Relaxed structures from a DFT study of interstitial O in amorphous Ga2O3

They can include metastable forms and reference structures, such as a clean host or a free molecule. Learned potentials proposed many of the starting structures, and made any amorphous part.

A periodic cell (Ga72O109, charge -2), relaxed in HSE06:
181
Lattice="12.8044 0 0 0 12.8044 0 0 0 12.8044" pbc="T T T"
O 8.571 9.366 0.029
O 6.274 1.312 0.219
Ga 8.042 1.887 0.163
O 10.321 12.13 0.19
Ga 2.895 7.674 0.28
O 11.572 2.176 0.382
O 5.555 10.961 0.362
Ga 1.898 12.636 0.512
Ga 11.781 0.334 0.67
Ga 8.787 11.143 0.736
O 3.739 2.581 0.798
O 4.374 6.4 0.76
O 11.803 8.844 0.753
Ga 7.293 5.029 1.131
Ga 9.958 8.607 1.055
O 4.05 8.923 1.107
O 2.411 10.905 1.225
Ga 12.623 7.267 1.313
Ga 5.365 2.288 1.57
O 1.621 7.408 1.556
O 1.005 3.358 1.722
O 6.873 6.664 1.856
O 8.487 1.696 1.96
O 5.944 4.039 2.003
Ga 5.126 7.609 1.99
O 7.5 11.741 2.024
O 2.05 0.705 2.138
O 9.706 10.179 2.136
Ga 5.989 10.71 2.14
O 8.885 4.667 2.302
O 11.761 5.849 2.375
O 12.154 0.289 2.523
Ga 2.467 2.477 2.518
O 9.489 7.613 2.71
O 6.36 8.996 2.65
Ga 0.337 4.668 2.765
Ga 2.951 10.569 2.905
O 5.723 1.157 2.96
Ga 7.69 7.783 3.024
Ga 8.997 3.035 3.127
Ga 10.073 5.904 3.083
O 4.6 11.382 3.134
Ga 7.576 0.46 3.152
Ga 4.749 4.851 3.237
O 3.59 3.525 3.414
O 12.785 8.27 3.407
O 1.619 5.773 3.526
Ga 1.708 7.633 3.482
O 4.645 6.686 3.583
Ga 0.942 0.257 3.664
O 3.064 8.89 3.714
O 9.38 12.602 3.744
Ga 9.535 10.754 3.828
Ga 10.97 0.687 3.887
O 1.67 11.364 4.019
O 10.469 2.462 4.113
O 0.138 3.839 4.348
Ga 4.952 0.005 4.389
O 1.847 1.696 4.426
O 7.793 2.401 4.455
O 6.776 12.453 4.656
O 5.833 4.465 4.801
O 10.005 5.187 4.758
O 7.409 7.282 4.777
Ga 12.196 9.172 4.836
O 8.204 10.139 5.021
O 10.944 10.528 4.957
O 12.314 0.231 5.077
Ga 3.964 8.148 5.22
Ga 1.24 5.515 5.318
Ga 6.102 2.755 5.405
Ga 11.509 3.79 5.457
O 4.849 1.497 5.592
Ga 6.298 6.005 5.618
O 2.046 7.243 5.57
O 5.468 9.351 5.645
O 3.785 12.028 5.694
Ga 7.192 8.807 5.844
Ga 2.103 10.936 5.794
O 10.896 8.24 5.928
Ga 8.771 2.094 6.041
Ga 1.609 2.573 6.01
O 0.727 9.575 6.011
O 12.369 5.545 6.096
Ga 7.679 11.714 6.076
O 2.215 4.341 6.311
O 4.888 6.888 6.343
O 8.887 0.349 6.438
Ga 9.178 5.121 6.404
O 3.149 9.436 6.5
O 9.934 3.408 6.577
O 12.631 2.754 6.676
Ga 10.389 9.818 6.845
Ga 12.342 12.434 6.812
O 7.221 2.728 6.936
O 7.532 5.634 6.935
Ga 11.574 6.908 6.965
Ga 4.017 0.52 7.132
O 1.327 12.036 7.111
Ga 4.719 10.33 7.179
Ga 1.649 8.361 7.26
O 6.271 11.438 7.264
O 2.648 1.817 7.429
O 8.878 10.882 7.448
O 7.742 8.328 7.534
O 11.629 10.951 7.566
O 10.181 5.968 7.694
O 11.133 0.692 7.814
Ga 2.756 5.028 7.949
O 12.8 7.692 8.044
O 4.383 4.237 8.114
Ga 4.637 7.253 8.143
O 2.841 6.882 8.163
O 3.786 11.619 8.215
Ga 9.501 12.591 8.204
Ga 11.875 2.315 8.302
O 5.359 0.982 8.388
Ga 6.84 2.05 8.607
O 5.001 8.974 8.586
Ga 7.659 6.739 8.653
O 10.304 9.159 8.676
Ga 1.954 11.387 8.83
O 1.88 9.441 8.938
Ga 8.447 9.515 8.929
O 7.919 0.548 8.992
Ga 6.376 12.176 9.009
Ga 2.248 2.376 9.184
O 5.862 6.335 9.19
O 0.499 1.854 9.334
O 10.716 3.266 9.321
O 1.778 4.256 9.301
Ga 10.236 5.024 9.345
Ga 11.469 10.594 9.438
O 8.428 5.272 9.511
Ga 5.36 4.508 9.559
O 6.999 10.487 9.743
O 2.295 0.162 9.833
O 0.24 11.589 9.793
O 9.939 11.661 9.835
O 6.747 3.335 9.923
Ga 12.353 7.728 9.86
O 8.244 7.96 10.004
O 11.178 6.351 10.204
Ga 5.557 9.434 10.336
O 1.091 6.93 10.434
Ga 2.433 8.553 10.475
Ga 0.397 0.464 10.596
O 3.574 2.307 10.558
O 5.507 12.569 10.645
Ga 3.809 0.449 10.773
O 12.007 9.326 10.763
O 11.403 0.892 10.912
Ga 0.98 5.132 10.879
O 3.9 9.968 10.956
Ga 7.944 4.45 11.127
Ga 10.872 2.707 11.349
O 12.455 3.833 11.339
O 4.766 4.761 11.286
O 3.498 7.284 11.325
Ga 9.734 12.785 11.306
O 9.148 1.756 11.548
O 9.854 4.413 11.516
O 6.097 8.217 11.62
Ga 7.969 7.807 11.831
Ga 5.194 6.539 11.867
Ga 3.586 3.516 12.015
Ga 10.824 5.921 12.014
O 7.14 5.97 12.069
O 1.699 9.098 12.13
O 8.039 12.167 12.123
O 1.155 1.258 12.21
O 1.966 4.277 12.188
Ga 6.25 12.406 12.305
Ga 0.057 9.912 12.371
O 3.467 12.437 12.367
O 12.469 6.138 12.683
O 9.582 7.073 12.739
Ga 3.764 10.498 12.742
Ga 0.522 2.963 12.755
O 7.599 3.64 12.759
O 0.201 11.75 12.796
